Relaxed structures: Fd-3m Ge(110) on P-43m Cu3TaTe4(110)

2 cells of Ge(110) on 1 of Cu3TaTe4(110), with [001] along [001]; the film is strained by +4.4% and +4.4% in the plane and −2.0% along its normal. The learned potential PET-MAD placed the film on the substrate, for up to three pairs of terminations. DFT then relaxed up to 6 Å on each side of the interface, with the rest of the substrate held and the rest of the film rigid, and the same atoms of each slab alone.

The interface (Cu18Ge44H4Ta6Te24), relaxed in r2SCAN+rVV10:
96
Lattice="5.9073 0 0 0 8.3542 0 0 0 61.44" pbc="T T F"
Te 4.506 0.056 6.862
Cu 3.136 2.038 7.395
Te 1.46 6.197 8.995
Te 1.381 2.213 9.137
Cu 0.011 8.347 9.053
Ta 2.956 8.34 9.054
Te 4.481 4.18 11.077
Cu 2.918 6.252 11.134
Cu 2.976 2.077 11.172
Te 4.487 8.332 11.226
Te 1.424 2.014 13.24
Cu 0 4.177 13.24
Ta 2.954 4.177 13.24
Te 1.424 6.341 13.24
Te 4.484 0 15.254
Cu 2.954 2.089 15.329
Cu 2.954 6.266 15.329
Te 4.484 4.177 15.404
Cu 0 0 17.417
Ta 2.954 0 17.417
Te 1.424 2.163 17.417
Te 1.424 6.191 17.417
Te 4.484 4.177 19.431
Cu 2.954 2.089 19.506
Cu 2.954 6.266 19.506
Te 4.484 0 19.581
Te 1.424 2.014 21.595
Cu 0 4.177 21.595
Ta 2.954 4.177 21.595
Te 1.424 6.341 21.595
Te 4.484 0 23.608
Cu 2.954 2.089 23.683
Cu 2.954 6.266 23.683
Te 4.484 4.177 23.758
Cu 0 0 25.772
Ta 2.954 0 25.772
Te 1.424 2.163 25.772
Te 1.424 6.191 25.772
Te 4.498 4.183 27.73
Cu 2.957 2.097 27.848
Cu 2.969 6.273 27.848
Te 4.489 0.013 27.937
Cu 0.103 4.124 29.808
Ta 2.988 4.189 29.899
Te 1.425 6.357 29.939
Te 1.538 2.02 30.013
Cu 3.028 6.246 31.886
Te 4.561 4.236 32.074
Ge 1.165 1.4 33.372
Ge 2.854 7.839 33.611
Ge 2.628 3.416 33.975
Ge 1.665 5.733 34.233
Ge 5.877 1.453 35.6
Ge 4.326 7.778 35.637
Ge 5.637 5.628 35.692
Ge 4.351 3.458 35.764
Ge 1.366 1.457 37.645
Ge 1.403 5.661 37.622
Ge 2.846 7.759 37.629
Ge 2.798 3.539 37.681
Ge 5.78 1.48 39.615
Ge 4.345 3.567 39.615
Ge 5.78 5.657 39.615
Ge 4.345 7.745 39.615
Ge 1.391 1.479 41.576
Ge 2.826 3.568 41.576
Ge 1.391 5.656 41.576
Ge 2.826 7.745 41.576
Ge 5.78 1.48 43.536
Ge 4.345 3.567 43.536
Ge 5.78 5.657 43.536
Ge 4.345 7.745 43.536
Ge 1.391 1.479 45.496
Ge 2.826 3.568 45.497
Ge 1.391 5.656 45.496
Ge 2.826 7.745 45.497
Ge 5.78 1.48 47.457
Ge 4.345 3.567 47.457
Ge 5.78 5.657 47.457
Ge 4.345 7.745 47.457
Ge 1.39 1.483 49.421
Ge 2.832 3.571 49.422
Ge 1.39 5.66 49.421
Ge 2.832 7.749 49.422
Ge 5.776 1.484 51.385
Ge 4.354 3.573 51.384
Ge 5.776 5.661 51.385
Ge 4.354 7.75 51.384
Ge 1.437 1.489 53.275
Ge 2.788 3.578 53.277
Ge 1.437 5.666 53.275
Ge 2.788 7.755 53.277
H 0.627 1.488 54.589
H 3.601 3.574 54.588
H 0.627 5.665 54.589
H 3.601 7.752 54.588

The strained slab of Fd-3m Ge(110) alone (Ge44H4), relaxed in r2SCAN+rVV10:
48
Lattice="5.9073 0 0 0 8.3542 0 0 0 34.56" pbc="T T F"
Ge 1.323 1.503 6.795
Ge 1.323 5.68 6.795
Ge 2.488 3.592 7.529
Ge 2.489 7.769 7.528
Ge 5.856 1.502 8.891
Ge 4.467 3.59 8.901
Ge 5.855 5.679 8.891
Ge 4.467 7.768 8.9
Ge 1.409 1.501 10.876
Ge 2.844 3.589 10.856
Ge 1.409 5.678 10.875
Ge 2.845 7.766 10.855
Ge 5.804 1.498 12.839
Ge 4.369 3.586 12.839
Ge 5.804 5.675 12.839
Ge 4.369 7.763 12.839
Ge 1.415 1.497 14.799
Ge 2.851 3.587 14.8
Ge 1.415 5.675 14.799
Ge 2.851 7.764 14.8
Ge 5.804 1.498 16.76
Ge 4.369 3.586 16.76
Ge 5.804 5.675 16.76
Ge 4.369 7.763 16.76
Ge 1.415 1.497 18.72
Ge 2.851 3.587 18.721
Ge 1.415 5.675 18.72
Ge 2.851 7.764 18.721
Ge 5.804 1.498 20.681
Ge 4.369 3.586 20.681
Ge 5.804 5.675 20.681
Ge 4.369 7.763 20.681
Ge 1.414 1.502 22.645
Ge 2.856 3.59 22.646
Ge 1.414 5.679 22.645
Ge 2.856 7.767 22.646
Ge 5.801 1.503 24.608
Ge 4.378 3.591 24.608
Ge 5.801 5.68 24.608
Ge 4.378 7.769 24.608
Ge 1.461 1.508 26.499
Ge 2.813 3.597 26.501
Ge 1.461 5.685 26.499
Ge 2.813 7.774 26.501
H 0.651 1.506 27.813
H 3.625 3.593 27.812
H 0.651 5.684 27.813
H 3.625 7.77 27.812
